Relaxed point defects in ScSeBr (Pmmn)

Each is one defect in a periodic cell, named by the atoms that it adds and removes. Nearby atoms may have rearranged, and its site needn't be the most stable one. Unless it was free, the lattice is the bulk crystal's, which may come from another functional.

Se in place of one Br atom (Br31Sc32Se33, charge -1), loosely relaxed in r2SCAN+rVV10:
96
Lattice="15.2807 0 0 7.6404 -10.7201 -7.8161 7.6404 10.7201 -7.8161" pbc="T T T"
Sc 16.236 1.339 -14.572
Sc 20.056 1.333 -14.588
Sc 23.876 1.335 -14.594
Sc 27.695 1.332 -14.588
Br 14.318 1.332 -12.735
Br 18.154 1.333 -12.736
Br 21.969 1.339 -12.738
Br 25.784 1.339 -12.737
Br 12.415 -6.7 -10.718
Br 16.237 -6.7 -10.716
Br 20.058 -6.7 -10.717
Br 23.877 -6.7 -10.716
Br 12.413 -1.354 -10.715
Br 16.237 -1.365 -10.716
Br 20.06 -1.354 -10.714
Br 23.877 -1.346 -10.713
Br 12.374 4.019 -10.75
Se 16.237 4.019 -10.734
Br 20.099 4.02 -10.75
Br 23.877 4.02 -10.715
Sc 14.425 4.021 -9.017
Sc 18.05 4.021 -9.016
Sc 10.507 -6.699 -8.862
Sc 14.326 -6.699 -8.863
Sc 18.147 -6.699 -8.862
Sc 21.966 -6.699 -8.862
Sc 10.508 -1.336 -8.859
Sc 14.328 -1.331 -8.86
Sc 18.145 -1.331 -8.859
Sc 21.965 -1.336 -8.859
Sc 10.527 4.021 -8.872
Sc 21.946 4.021 -8.872
Se 10.5 -9.378 -8.672
Se 14.324 -9.375 -8.677
Se 18.147 -9.374 -8.677
Se 21.97 -9.378 -8.672
Se 10.501 -4.02 -8.672
Se 14.324 -4.024 -8.677
Se 18.147 -4.024 -8.676
Se 21.97 -4.02 -8.671
Se 10.501 1.338 -8.682
Se 14.323 1.322 -8.678
Se 18.146 1.321 -8.678
Se 21.969 1.338 -8.682
Se 10.501 6.704 -8.681
Se 14.323 6.72 -8.678
Se 18.147 6.72 -8.679
Se 21.969 6.704 -8.682
Se 8.597 -6.701 -6.959
Se 12.416 -6.7 -6.959
Se 16.237 -6.701 -6.961
Se 20.057 -6.701 -6.959
Se 8.597 -1.339 -6.957
Se 12.413 -1.339 -6.959
Se 16.237 -1.344 -6.957
Se 20.061 -1.339 -6.958
Se 8.596 4.019 -6.968
Se 12.434 4.02 -6.991
Se 16.237 4.02 -6.98
Se 20.04 4.02 -6.991
Se 8.597 9.377 -6.957
Se 12.414 9.378 -6.959
Se 16.237 9.383 -6.958
Se 20.061 9.378 -6.959
Sc 8.595 -4.02 -6.756
Sc 12.416 -4.013 -6.771
Sc 16.235 -4.016 -6.777
Sc 20.056 -4.014 -6.771
Sc 8.595 1.351 -6.77
Sc 12.422 1.369 -6.784
Sc 16.235 1.36 -6.786
Sc 20.048 1.368 -6.784
Sc 8.595 6.688 -6.77
Sc 12.423 6.671 -6.784
Sc 16.236 6.68 -6.786
Sc 20.048 6.671 -6.785
Br 6.679 -4.012 -4.919
Br 10.513 -4.012 -4.919
Br 14.328 -4.018 -4.921
Br 18.143 -4.018 -4.921
Br 6.685 1.335 -4.924
Br 10.505 1.335 -4.923
Br 14.323 1.336 -4.927
Br 18.147 1.336 -4.927
Br 6.685 6.706 -4.924
Br 10.505 6.706 -4.924
Br 14.324 6.705 -4.927
Br 18.148 6.706 -4.928
Br 4.773 -1.327 -2.899
Br 8.597 -1.316 -2.9
Br 12.419 -1.328 -2.899
Br 16.237 -1.334 -2.898
Sc 2.868 -1.343 -1.043
Sc 6.688 -1.347 -1.044
Sc 10.505 -1.347 -1.044
Sc 14.325 -1.343 -1.044
